Relaxed surfaces of Bi (R-3m)

Miller indices refer to the conventional cell with roughly a = 4.6 Å, c = 12.0 Å. A slab's termination, or an adsorbate's site, needn't be the most stable one. Unless it was free, the lattice is the bulk crystal's, which may come from another functional.

A (0001) slab (Bi8), relaxed in r2SCAN:
8
Lattice="4.5306 0 0 -2.2653 3.9236 0 0 0 28.4905" pbc="T T F"
Bi 0 0 7.171
Bi 2.265 1.308 8.779
Bi 0 2.616 11.358
Bi 0 0 12.963
Bi 2.265 1.308 15.527
Bi 0 2.616 17.133
Bi 0 0 19.711
Bi 2.265 1.308 21.32

A (02-21) slab (Bi16), relaxed in r2SCAN:
16
Lattice="4.5306 0 0 -2.2653 8.3841 0 0 0 29.0654" pbc="T T F"
Bi 0 3.972 7.305
Bi 2.265 2.1 8.031
Bi 2.265 7.492 9.093
Bi 0 5.62 9.939
Bi 2.265 2.638 11.114
Bi 0 0.655 11.792
Bi 0 6.253 13.214
Bi 2.265 4.369 13.952
Bi 0 1.566 15.114
Bi 0 8.067 15.852
Bi 2.265 5.281 17.273
Bi 0 3.298 17.952
Bi 2.265 0.316 19.127
Bi 2.265 6.828 19.972
Bi 0 3.836 21.035
Bi 2.265 1.964 21.76

A (01-15) slab (Bi16), relaxed in r2SCAN:
16
Lattice="4.5306 0 0 2.2653 7.74 0 0 0 29.8123" pbc="T T F"
Bi 4.531 5.14 7.508
Bi 2.265 7.02 8.201
Bi 2.265 1.874 9.42
Bi 4.531 3.736 10.235
Bi 2.265 6.321 11.323
Bi 2.265 0.486 12.141
Bi 4.531 2.996 13.534
Bi 2.265 4.89 14.222
Bi 4.531 7.307 15.59
Bi 4.531 1.46 16.279
Bi 2.265 3.97 17.672
Bi 4.531 5.876 18.489
Bi 4.531 0.721 19.577
Bi 2.265 2.582 20.392
Bi 4.531 5.177 21.611
Bi 2.265 7.057 22.305

A (01-12) slab (Bi10), relaxed in r2SCAN:
10
Lattice="4.5306 0 0 0 4.8977 0 0 0 27.9753" pbc="T T F"
Bi 2.265 1.091 7.616
Bi 0 3.097 7.592
Bi 2.265 0.677 10.691
Bi 0 3.505 10.671
Bi 2.265 1.111 13.996
Bi 0 3.105 13.98
Bi 2.265 0.711 17.305
Bi 0 3.539 17.284
Bi 2.265 1.119 20.383
Bi 0 3.125 20.36
